Relaxed structures from a DFT study of these cases:
- bis(ethylcyclopentadienyl)ruthenium adsorbed on a full inhibitor layer of hexafluoroacetylacetone (enol) (bound by Hhfac → C5HO2F6* + ½ H2; 2.5 per nm²) on bare Ru(0001)
- the reaction Ru(EtCp)2 → C14H17Ru* + H* (by C-H scission; Ru(EtCp)2 = bis(ethylcyclopentadienyl)ruthenium) at a full inhibitor layer of hexafluoroacetylacetone (enol) (bound by Hhfac → C5HO2F6* + ½ H2; 2.5 per nm²) on bare Ru(0001)
- the reaction [C5HF6O2]* + Ru(EtCp)2 → EtCp* + [C5HF6O2]Ru(EtCp)* (Ru(EtCp)2 = bis(ethylcyclopentadienyl)ruthenium) at a full inhibitor layer of hexafluoroacetylacetone (enol) (bound by Hhfac → C5HO2F6* + ½ H2; 2.5 per nm²) on bare Ru(0001)
- bis(ethylcyclopentadienyl)ruthenium adsorbed on a full inhibitor layer of hexafluoroacetylacetone (enol) (bound by Hhfac → C5HO2F6* + ½ H2; 2.5 per nm²), less one molecule per cell, on bare Ru(0001)
- the reaction Ru(EtCp)2 → C14H17Ru* + H* (by C-H scission; Ru(EtCp)2 = bis(ethylcyclopentadienyl)ruthenium) at a full inhibitor layer of hexafluoroacetylacetone (enol) (bound by Hhfac → C5HO2F6* + ½ H2; 2.5 per nm²), less one molecule per cell, on bare Ru(0001)

They can include metastable forms and reference structures, such as a clean host or a free molecule. Learned potentials proposed many of the starting structures, and made any amorphous part.

A slab (C34F24H22O8Ru101), relaxed in r2SCAN+rVV10 with the first 50 atoms held:
189
Lattice="13.485 0 0 -6.7425 11.6784 0 0 0 30" pbc="T T F"
Ru 0 1.557 6
Ru 2.697 1.557 6
Ru 5.394 1.557 6
Ru 8.091 1.557 6
Ru 10.788 1.557 6
Ru -1.349 3.893 6
Ru 1.348 3.893 6
Ru 4.045 3.893 6
Ru 6.742 3.893 6
Ru 9.439 3.893 6
Ru -2.697 6.229 6
Ru 0 6.229 6
Ru 2.697 6.229 6
Ru 5.394 6.229 6
Ru 8.091 6.229 6
Ru -4.046 8.564 6
Ru -1.349 8.564 6
Ru 1.348 8.564 6
Ru 4.045 8.564 6
Ru 6.742 8.564 6
Ru -5.394 10.9 6
Ru -2.697 10.9 6
Ru 0 10.9 6
Ru 2.697 10.9 6
Ru 5.394 10.9 6
Ru 1.348 0.779 8.126
Ru 4.045 0.779 8.126
Ru 6.742 0.779 8.126
Ru 9.439 0.779 8.126
Ru 12.136 0.779 8.126
Ru 0 3.114 8.126
Ru 2.697 3.114 8.126
Ru 5.394 3.114 8.126
Ru 8.091 3.114 8.126
Ru 10.788 3.114 8.126
Ru -1.349 5.45 8.126
Ru 1.348 5.45 8.126
Ru 4.045 5.45 8.126
Ru 6.742 5.45 8.126
Ru 9.439 5.45 8.126
Ru -2.697 7.786 8.126
Ru 0 7.786 8.126
Ru 2.697 7.786 8.126
Ru 5.394 7.786 8.126
Ru 8.091 7.786 8.126
Ru -4.046 10.121 8.126
Ru -1.349 10.121 8.126
Ru 1.348 10.121 8.126
Ru 4.045 10.121 8.126
Ru 6.742 10.121 8.126
Ru 8.089 1.55 10.228
Ru -0.01 1.556 10.243
Ru 1.355 3.864 10.23
Ru 6.732 3.869 10.233
Ru -0.019 6.247 10.223
Ru 2.716 6.241 10.22
Ru 5.402 6.232 10.223
Ru 8.098 6.241 10.236
Ru -4.052 8.548 10.25
Ru 1.337 8.558 10.243
Ru -5.4 10.892 10.245
Ru 5.377 1.541 10.291
Ru 2.713 1.565 10.266
Ru 10.786 1.554 10.267
Ru -1.348 3.89 10.252
Ru 4.045 3.9 10.266
Ru 9.437 3.902 10.261
Ru -2.697 6.237 10.256
Ru -1.339 8.56 10.272
Ru 4.057 8.582 10.253
Ru 6.761 8.588 10.289
Ru -2.704 10.904 10.252
Ru -0.021 10.905 10.268
Ru 2.694 10.902 10.259
Ru 5.403 10.906 10.265
Ru 1.366 5.446 12.206
Ru 6.746 5.418 12.245
Ru 1.383 0.814 12.309
Ru 6.758 0.794 12.309
Ru 9.401 0.782 12.275
Ru 12.148 0.791 12.306
Ru 2.712 3.147 12.311
Ru 5.359 3.108 12.297
Ru 8.064 3.094 12.273
Ru 10.774 3.105 12.313
Ru 0.007 3.173 12.327
Ru -1.318 5.408 12.29
Ru 9.434 5.448 12.295
Ru 4.094 5.51 12.326
Ru -2.676 7.788 12.297
Ru 2.681 7.803 12.277
Ru 5.372 7.776 12.291
Ru -4.019 10.134 12.274
Ru -1.343 10.113 12.285
Ru 1.324 10.129 12.277
Ru 4.043 10.127 12.292
Ru 4.009 0.7 12.376
Ru 8.101 7.723 12.453
Ru 0.008 7.781 12.471
Ru 6.718 10.154 12.457
O 8.105 1.534 14.012
O -0.344 4.535 14.003
O 5.01 6.588 14.009
O -3.706 11.143 14.039
C 0.734 5.416 14.206
C 6.271 5.987 14.215
C 1.798 0.094 14.301
O 12.317 0.693 14.31
O 9.289 5.572 14.299
O 2.405 7.917 14.253
O 10.666 3.079 14.368
C 1.086 7.945 14.448
C 8.711 6.738 14.54
C 0.244 6.797 14.465
C 7.326 7.013 14.479
C -6.058 10.785 14.453
C 6.061 11.157 14.51
F 2.309 3.705 14.736
F 1.225 10.29 14.694
F 3.875 10.264 14.717
F -2.691 7.84 14.807
F 5.283 3.927 14.938
H -0.694 6.874 15.009
H 6.997 7.893 15.017
H 7.678 9.876 14.982
C 1.685 4.831 15.223
F 6.026 0.612 15.294
C 8.184 1.612 15.306
C 6.121 4.946 15.303
C 0.712 9.145 15.288
C -3.88 7.571 15.44
F -0.595 9.348 15.444
C 5.086 10.363 15.362
C 10.307 2.892 15.544
C 2.017 0.875 15.587
F 3.178 1.548 15.572
F 7.288 4.384 15.637
F 2.658 5.662 15.58
F 5.46 9.121 15.671
F -4.377 8.741 15.834
F 1.021 1.717 15.868
C 9.198 2.17 16.037
C 6.981 1.081 16.102
F -1.856 4.746 16.241
F 1.047 4.439 16.336
F 5.597 5.471 16.425
F -3.565 6.883 16.541
F 1.274 9.087 16.494
F 4.838 11.008 16.504
F 2.101 0.013 16.635
C 11.213 3.54 16.618
F -1.202 2.766 16.836
F 7.354 0.097 16.934
F 6.439 2.047 16.859
H 3.87 3.511 17.044
H 9.079 2.145 17.11
H 3.747 7.231 17.213
H 1.181 6.584 17.685
F 10.572 3.684 17.795
C 3.764 3.494 18.116
C 3.287 7.135 18.185
H 1.611 2.968 18.398
C 1.925 6.794 18.436
C 2.568 3.207 18.836
H 5.815 4.024 18.823
H -0.811 5.989 18.816
C 4.796 3.763 19.065
Ru 3.21 5.249 19.301
C 3.93 7.309 19.446
H -0.048 4.603 19.593
H 4.967 7.571 19.595
C -0.527 5.566 19.782
C 1.71 6.753 19.849
C 2.863 3.303 20.229
H -1.445 5.391 20.344
C 4.246 3.647 20.382
C 0.411 6.495 20.544
C 2.962 7.074 20.471
H -0.09 7.457 20.71
H 6.884 4.497 20.925
H 2.166 3.146 21.04
H 5.757 5.769 21.398
H 0.618 6.086 21.537
H 3.136 7.127 21.536
C 4.979 3.771 21.681
C 6.125 4.775 21.659
H 5.37 2.782 21.952
H 4.263 4.039 22.462
H 6.612 4.829 22.633

A slab (C34F24H22O8Ru101), relaxed in r2SCAN+rVV10 with the first 50 atoms held:
189
Lattice="13.485 0 0 -6.7425 11.6784 0 0 0 30" pbc="T T F"
Ru 0 1.557 6
Ru 2.697 1.557 6
Ru 5.394 1.557 6
Ru 8.091 1.557 6
Ru 10.788 1.557 6
Ru -1.349 3.893 6
Ru 1.348 3.893 6
Ru 4.045 3.893 6
Ru 6.742 3.893 6
Ru 9.439 3.893 6
Ru -2.697 6.229 6
Ru 0 6.229 6
Ru 2.697 6.229 6
Ru 5.394 6.229 6
Ru 8.091 6.229 6
Ru -4.046 8.564 6
Ru -1.349 8.564 6
Ru 1.348 8.564 6
Ru 4.045 8.564 6
Ru 6.742 8.564 6
Ru -5.394 10.9 6
Ru -2.697 10.9 6
Ru 0 10.9 6
Ru 2.697 10.9 6
Ru 5.394 10.9 6
Ru 1.348 0.779 8.126
Ru 4.045 0.779 8.126
Ru 6.742 0.779 8.126
Ru 9.439 0.779 8.126
Ru 12.136 0.779 8.126
Ru 0 3.114 8.126
Ru 2.697 3.114 8.126
Ru 5.394 3.114 8.126
Ru 8.091 3.114 8.126
Ru 10.788 3.114 8.126
Ru -1.349 5.45 8.126
Ru 1.348 5.45 8.126
Ru 4.045 5.45 8.126
Ru 6.742 5.45 8.126
Ru 9.439 5.45 8.126
Ru -2.697 7.786 8.126
Ru 0 7.786 8.126
Ru 2.697 7.786 8.126
Ru 5.394 7.786 8.126
Ru 8.091 7.786 8.126
Ru -4.046 10.121 8.126
Ru -1.349 10.121 8.126
Ru 1.348 10.121 8.126
Ru 4.045 10.121 8.126
Ru 6.742 10.121 8.126
Ru 8.081 1.544 10.246
Ru -0.012 1.559 10.243
Ru 10.784 1.553 10.247
Ru 1.356 3.865 10.233
Ru 6.729 3.867 10.235
Ru 9.438 3.903 10.242
Ru -0.016 6.245 10.226
Ru 2.715 6.24 10.224
Ru 5.402 6.234 10.224
Ru 8.1 6.24 10.232
Ru 1.339 8.562 10.247
Ru -5.4 10.89 10.243
Ru -2.703 10.905 10.25
Ru 5.379 1.545 10.285
Ru 2.711 1.567 10.264
Ru -1.345 3.892 10.263
Ru 4.046 3.901 10.269
Ru -2.694 6.241 10.255
Ru -4.053 8.55 10.251
Ru -1.339 8.562 10.273
Ru 4.06 8.58 10.254
Ru 6.76 8.586 10.292
Ru -0.012 10.908 10.271
Ru 2.691 10.901 10.264
Ru 5.401 10.907 10.263
Ru 1.372 5.444 12.219
Ru 6.751 5.415 12.241
Ru 1.37 0.817 12.299
Ru 6.737 0.794 12.333
Ru 9.427 0.796 12.276
Ru 12.143 0.793 12.304
Ru 2.715 3.144 12.309
Ru 5.358 3.11 12.3
Ru 8.098 3.105 12.266
Ru 10.76 3.097 12.281
Ru 0.003 3.171 12.342
Ru -1.322 5.406 12.297
Ru 9.445 5.443 12.288
Ru 4.093 5.506 12.33
Ru -2.679 7.793 12.297
Ru 2.682 7.804 12.276
Ru 5.377 7.771 12.296
Ru -4.02 10.139 12.281
Ru -1.344 10.108 12.284
Ru 1.327 10.14 12.288
Ru 4.043 10.126 12.294
Ru 3.99 0.707 12.366
Ru 8.099 7.715 12.453
Ru 0.01 7.795 12.466
Ru 6.718 10.149 12.454
O 9.404 2.287 14.01
O -0.346 4.566 14.005
O 5.027 6.566 14.011
O -3.732 11.183 14.045
C 0.727 5.447 14.218
C 6.284 5.957 14.215
O 2.408 7.91 14.249
C 1.759 0.11 14.291
O 12.269 0.646 14.306
O 9.309 5.525 14.295
O 6.664 1.014 14.386
C 0.231 6.823 14.453
C 7.349 6.972 14.487
C 1.093 7.952 14.453
C -6.07 10.777 14.453
C 6.04 11.117 14.502
C 8.731 6.686 14.551
F 3.865 10.218 14.71
F 2.379 3.846 14.841
F -2.705 7.884 14.763
F 1.23 10.285 14.767
F 5.261 3.914 14.948
H -0.705 6.909 15
H 7.028 7.85 15.032
H 7.693 9.876 14.986
C 9.322 2.166 15.297
F 11.404 3.297 15.339
C 1.637 4.895 15.295
C 6.123 4.914 15.3
C 0.734 9.126 15.326
C 5.081 10.301 15.348
C -3.853 7.529 15.438
C 1.926 0.947 15.548
F 3.068 1.644 15.54
F -0.573 9.308 15.504
C 7.087 1.099 15.557
F 7.276 4.325 15.634
F 5.459 9.053 15.622
F 0.903 1.785 15.757
F 2.503 5.79 15.768
F -4.389 8.659 15.895
C 8.32 1.576 16.028
C 10.436 2.83 16.114
F -1.662 11.648 16.138
F 0.924 4.433 16.338
F 5.616 5.459 16.423
F -3.443 6.819 16.492
F 1.308 9.032 16.528
F 4.841 10.914 16.507
F 1.987 0.137 16.639
C 6.077 0.68 16.645
F 9.928 3.857 16.82
F 10.97 1.97 16.995
H 8.456 1.571 17.102
F 5.56 1.769 17.241
H 3.894 4.129 17.409
F -0.061 11.624 17.598
H 0.593 6.395 17.832
H 1.738 2.716 18.165
H -1.405 5.13 18.166
H 6.821 3.682 18.27
H 2.929 7.623 18.32
C 3.64 3.862 18.422
C 2.496 3.112 18.824
C 1.033 6.541 18.805
H -0.553 3.771 18.898
H 5.656 5.782 18.939
C -1.288 4.556 19.087
C 2.276 7.19 19.064
H -2.248 4.085 19.3
C 6.898 4.056 19.291
H 7.831 4.617 19.374
C 4.4 4.197 19.589
C 5.697 4.94 19.634
Ru 2.419 5.113 19.735
H 6.954 3.194 19.96
C 0.472 6.109 20.047
C 2.533 2.977 20.242
C -0.851 5.441 20.247
H -1.607 6.22 20.413
C 2.496 7.167 20.473
H 5.822 5.365 20.634
C 3.706 3.642 20.713
H 1.811 2.452 20.848
H 3.344 7.587 20.991
C 1.387 6.498 21.076
H -0.811 4.857 21.171
H 4.026 3.715 21.742
H 1.248 6.326 22.133

A slab (C34F24H22O8Ru101), relaxed in r2SCAN+rVV10 with the first 50 atoms held:
189
Lattice="13.485 0 0 -6.7425 11.6784 0 0 0 30" pbc="T T F"
Ru 0 1.557 6
Ru 2.697 1.557 6
Ru 5.394 1.557 6
Ru 8.091 1.557 6
Ru 10.788 1.557 6
Ru -1.349 3.893 6
Ru 1.348 3.893 6
Ru 4.045 3.893 6
Ru 6.742 3.893 6
Ru 9.439 3.893 6
Ru -2.697 6.229 6
Ru 0 6.229 6
Ru 2.697 6.229 6
Ru 5.394 6.229 6
Ru 8.091 6.229 6
Ru -4.046 8.564 6
Ru -1.349 8.564 6
Ru 1.348 8.564 6
Ru 4.045 8.564 6
Ru 6.742 8.564 6
Ru -5.394 10.9 6
Ru -2.697 10.9 6
Ru 0 10.9 6
Ru 2.697 10.9 6
Ru 5.394 10.9 6
Ru 1.348 0.779 8.126
Ru 4.045 0.779 8.126
Ru 6.742 0.779 8.126
Ru 9.439 0.779 8.126
Ru 12.136 0.779 8.126
Ru 0 3.114 8.126
Ru 2.697 3.114 8.126
Ru 5.394 3.114 8.126
Ru 8.091 3.114 8.126
Ru 10.788 3.114 8.126
Ru -1.349 5.45 8.126
Ru 1.348 5.45 8.126
Ru 4.045 5.45 8.126
Ru 6.742 5.45 8.126
Ru 9.439 5.45 8.126
Ru -2.697 7.786 8.126
Ru 0 7.786 8.126
Ru 2.697 7.786 8.126
Ru 5.394 7.786 8.126
Ru 8.091 7.786 8.126
Ru -4.046 10.121 8.126
Ru -1.349 10.121 8.126
Ru 1.348 10.121 8.126
Ru 4.045 10.121 8.126
Ru 6.742 10.121 8.126
Ru 8.097 1.554 10.226
Ru 1.35 3.871 10.224
Ru 6.742 3.882 10.223
Ru -0.014 6.249 10.23
Ru 2.713 6.235 10.219
Ru 5.402 6.22 10.225
Ru 8.1 6.238 10.241
Ru 1.335 8.561 10.246
Ru 4.049 8.584 10.243
Ru 6.757 8.562 10.244
Ru -5.394 10.891 10.248
Ru -2.697 10.909 10.239
Ru 5.393 1.549 10.258
Ru -0.012 1.558 10.254
Ru 2.711 1.564 10.256
Ru 10.797 1.55 10.257
Ru -1.349 3.886 10.253
Ru 4.036 3.892 10.264
Ru 9.437 3.903 10.259
Ru -2.704 6.244 10.262
Ru -4.05 8.569 10.271
Ru -1.335 8.564 10.299
Ru -0.023 10.9 10.274
Ru 2.693 10.905 10.26
Ru 5.394 10.916 10.252
Ru 1.377 5.422 12.227
Ru 1.325 0.79 12.279
Ru 6.782 0.802 12.292
Ru 9.429 0.786 12.281
Ru 2.718 3.146 12.312
Ru 5.373 3.109 12.293
Ru 8.071 3.09 12.275
Ru 10.786 3.109 12.322
Ru -0.026 3.176 12.329
Ru -1.317 5.417 12.276
Ru 6.74 5.409 12.269
Ru 4.076 5.487 12.335
Ru 9.424 5.456 12.309
Ru -2.686 7.785 12.306
Ru 2.683 7.787 12.262
Ru 5.375 7.757 12.26
Ru -1.376 10.148 12.319
Ru 1.323 10.128 12.287
Ru 6.704 10.098 12.321
Ru -4.044 10.154 12.305
Ru 4.048 10.151 12.306
Ru 4.047 0.737 12.38
Ru 12.193 0.761 12.365
Ru 8.086 7.727 12.452
Ru 0.025 7.773 12.464
H 4.054 2.322 13.356
O 8.236 1.657 13.986
O -0.399 4.537 13.99
O 4.955 6.594 13.98
O 0.968 0.782 14.228
C 0.706 5.363 14.226
C 6.214 6.011 14.236
O 2.471 7.747 14.238
H -3.747 10.541 14.219
C -2.85 11.243 14.167
C 13.159 0.354 14.287
O 9.239 5.668 14.317
O 10.643 3.417 14.372
C 7.242 7.071 14.448
O 4.081 9.998 14.375
H -1.983 10.568 14.39
C 0.264 6.763 14.465
C 8.642 6.842 14.493
C 1.169 7.85 14.463
C 6.41 10.483 14.453
F 1.388 10.182 14.685
F -2.753 7.926 14.804
F 1.964 3.484 14.98
H -0.67 6.89 15.005
H 6.897 7.962 14.961
C 5.177 9.96 14.968
F 5.279 3.976 15.101
H 7.265 10.208 15.062
H 2.759 1.051 15.231
F 6.478 0.314 15.268
C 8.299 1.799 15.281
C 1.56 4.742 15.316
C 0.89 9.056 15.32
C 3.683 0.504 15.4
H 4.486 1.234 15.426
C 6.052 5.051 15.403
C -4.007 7.757 15.356
F 11.199 0.862 15.545
C 12.534 1.043 15.49
F -0.685 2.345 15.493
C 10.163 3.404 15.513
F -4.532 8.972 15.51
F 2.658 5.444 15.598
F -0.402 9.277 15.576
F 7.23 4.58 15.831
C 9.12 2.594 16.008
C 7.274 1.018 16.077
F -1.931 5.258 16.136
F 4.464 8.186 16.38
C 5.062 9.372 16.395
F 0.861 4.614 16.462
F 5.463 5.646 16.456
F 1.532 8.987 16.483
C 10.795 4.284 16.615
F -3.804 7.262 16.573
F 13.012 0.555 16.664
C -3.173 11.478 16.718
F 6.496 1.836 16.803
H -5.379 11.164 16.83
F 7.86 0.165 16.935
F 6.268 9.225 16.974
H 8.937 2.628 17.074
F 4.335 10.196 17.161
C -4.415 11.046 17.29
F -1.942 3.53 17.445
H 3.31 3.541 17.354
F 9.826 4.824 17.375
H -1.091 11.315 17.566
C -2.146 11.142 17.666
H 0.89 2.604 18.119
C 3.08 3.047 18.287
H 5.807 3.401 18.354
Ru 3.181 0.876 18.573
C -4.161 10.455 18.56
C 1.803 2.553 18.692
C -2.756 10.523 18.797
H -4.902 10.04 19.226
C 4.027 2.783 19.325
C 5.435 3.279 19.371
H 4.907 5.372 19.596
H -2.24 10.163 19.673
H 6.076 2.542 19.864
C 1.955 1.974 19.99
C 5.523 4.624 20.099
H 6.552 4.988 20.116
C 3.324 2.111 20.376
H 1.173 1.511 20.571
H 5.173 4.537 21.129
H 3.758 1.779 21.307

A slab (C34F24H22O8Ru101), relaxed in r2SCAN+rVV10 with the first 50 atoms held:
189
Lattice="13.485 0 0 -6.7425 11.6784 0 0 0 30" pbc="T T F"
Ru 0 1.557 6
Ru 2.697 1.557 6
Ru 5.394 1.557 6
Ru 8.091 1.557 6
Ru 10.788 1.557 6
Ru -1.349 3.893 6
Ru 1.348 3.893 6
Ru 4.045 3.893 6
Ru 6.742 3.893 6
Ru 9.439 3.893 6
Ru -2.697 6.229 6
Ru 0 6.229 6
Ru 2.697 6.229 6
Ru 5.394 6.229 6
Ru 8.091 6.229 6
Ru -4.046 8.564 6
Ru -1.349 8.564 6
Ru 1.348 8.564 6
Ru 4.045 8.564 6
Ru 6.742 8.564 6
Ru -5.394 10.9 6
Ru -2.697 10.9 6
Ru 0 10.9 6
Ru 2.697 10.9 6
Ru 5.394 10.9 6
Ru 1.348 0.779 8.126
Ru 4.045 0.779 8.126
Ru 6.742 0.779 8.126
Ru 9.439 0.779 8.126
Ru 12.136 0.779 8.126
Ru 0 3.114 8.126
Ru 2.697 3.114 8.126
Ru 5.394 3.114 8.126
Ru 8.091 3.114 8.126
Ru 10.788 3.114 8.126
Ru -1.349 5.45 8.126
Ru 1.348 5.45 8.126
Ru 4.045 5.45 8.126
Ru 6.742 5.45 8.126
Ru 9.439 5.45 8.126
Ru -2.697 7.786 8.126
Ru 0 7.786 8.126
Ru 2.697 7.786 8.126
Ru 5.394 7.786 8.126
Ru 8.091 7.786 8.126
Ru -4.046 10.121 8.126
Ru -1.349 10.121 8.126
Ru 1.348 10.121 8.126
Ru 4.045 10.121 8.126
Ru 6.742 10.121 8.126
Ru 8.097 1.555 10.226
Ru 1.35 3.871 10.225
Ru 6.742 3.882 10.222
Ru -0.014 6.249 10.23
Ru 2.713 6.235 10.219
Ru 5.402 6.22 10.225
Ru 8.1 6.238 10.241
Ru 1.335 8.561 10.246
Ru 4.049 8.584 10.243
Ru 6.757 8.562 10.244
Ru -5.394 10.891 10.248
Ru -2.697 10.909 10.238
Ru 5.393 1.549 10.258
Ru -0.012 1.558 10.254
Ru 2.711 1.564 10.255
Ru 10.796 1.551 10.257
Ru -1.349 3.886 10.254
Ru 4.035 3.892 10.264
Ru 9.438 3.902 10.26
Ru -2.703 6.243 10.262
Ru -4.05 8.569 10.27
Ru -1.334 8.564 10.299
Ru -0.023 10.9 10.274
Ru 2.693 10.905 10.261
Ru 5.394 10.916 10.252
Ru 1.378 5.422 12.228
Ru 1.325 0.791 12.279
Ru 6.783 0.802 12.293
Ru 9.429 0.786 12.281
Ru 2.718 3.145 12.312
Ru 5.373 3.109 12.293
Ru 8.071 3.09 12.275
Ru 10.785 3.108 12.323
Ru -0.026 3.176 12.33
Ru -1.316 5.417 12.278
Ru 6.74 5.409 12.268
Ru 4.076 5.487 12.335
Ru 9.424 5.455 12.308
Ru -2.686 7.784 12.306
Ru 2.684 7.787 12.263
Ru 5.376 7.758 12.259
Ru -1.376 10.149 12.319
Ru 1.323 10.129 12.287
Ru 6.705 10.098 12.321
Ru -4.044 10.154 12.303
Ru 4.048 10.151 12.306
Ru 4.047 0.738 12.379
Ru 12.193 0.762 12.365
Ru 8.086 7.727 12.451
Ru 0.026 7.773 12.465
H 4.054 2.32 13.357
O 8.227 1.661 13.988
O -0.394 4.536 13.991
O 4.956 6.595 13.979
O 0.966 0.786 14.227
C 0.711 5.362 14.228
C 6.214 6.012 14.235
O 2.472 7.749 14.238
H -3.748 10.53 14.21
C -2.853 11.236 14.158
C 13.158 0.356 14.287
O 9.239 5.665 14.316
O 10.639 3.413 14.374
C 7.243 7.07 14.448
O 4.082 9.999 14.375
H -1.983 10.563 14.38
C 0.267 6.762 14.466
C 8.643 6.839 14.492
C 1.171 7.851 14.464
C 6.411 10.486 14.453
F 1.387 10.184 14.689
F -2.751 7.924 14.799
F 1.968 3.482 14.987
H -0.667 6.888 15.006
H 6.9 7.962 14.961
C 5.178 9.961 14.968
F 5.279 3.975 15.092
H 7.266 10.211 15.062
H 2.751 1.033 15.232
F 6.472 0.313 15.267
C 8.288 1.803 15.283
C 1.568 4.742 15.319
C 0.889 9.056 15.322
C 3.676 0.487 15.397
H 4.478 1.218 15.428
C 6.051 5.05 15.399
C -4.005 7.754 15.353
F 11.198 0.863 15.547
C 12.533 1.045 15.491
F -0.688 2.348 15.492
C 10.16 3.398 15.516
F -4.531 8.969 15.507
F 2.666 5.443 15.596
F -0.403 9.274 15.575
F 7.229 4.578 15.828
C 9.115 2.591 16.011
C 7.252 1.033 16.076
F -1.927 5.247 16.14
F 4.465 8.188 16.379
C 5.065 9.372 16.395
F 0.87 4.62 16.467
F 5.461 5.642 16.452
F 1.529 8.988 16.487
C 10.795 4.276 16.618
F -3.799 7.26 16.57
F 13.013 0.56 16.665
C -3.177 11.444 16.706
F 6.46 1.861 16.777
H -5.389 11.182 16.847
F 7.828 0.196 16.957
F 6.272 9.221 16.971
H 8.933 2.624 17.077
F 4.341 10.197 17.163
C -4.42 11.026 17.287
H 3.566 3.483 17.426
F 9.826 4.821 17.376
F -1.947 3.52 17.45
H -1.087 11.235 17.522
C -2.144 11.071 17.633
H 1.063 2.671 18.056
C 3.264 2.994 18.343
C -4.16 10.409 18.545
Ru 3.225 0.817 18.58
H 5.939 3.363 18.55
C 1.941 2.568 18.676
C -2.75 10.445 18.762
H -4.901 10.006 19.219
H 6.44 1.044 19.419
C 4.143 2.654 19.42
C 5.588 3.028 19.528
H -2.229 10.073 19.632
C 1.997 1.952 19.965
C 6.488 1.922 20.065
H 7.525 2.258 20.124
H 5.659 3.903 20.187
C 3.352 1.997 20.417
H 1.163 1.514 20.493
H 6.185 1.613 21.067
H 3.717 1.601 21.353
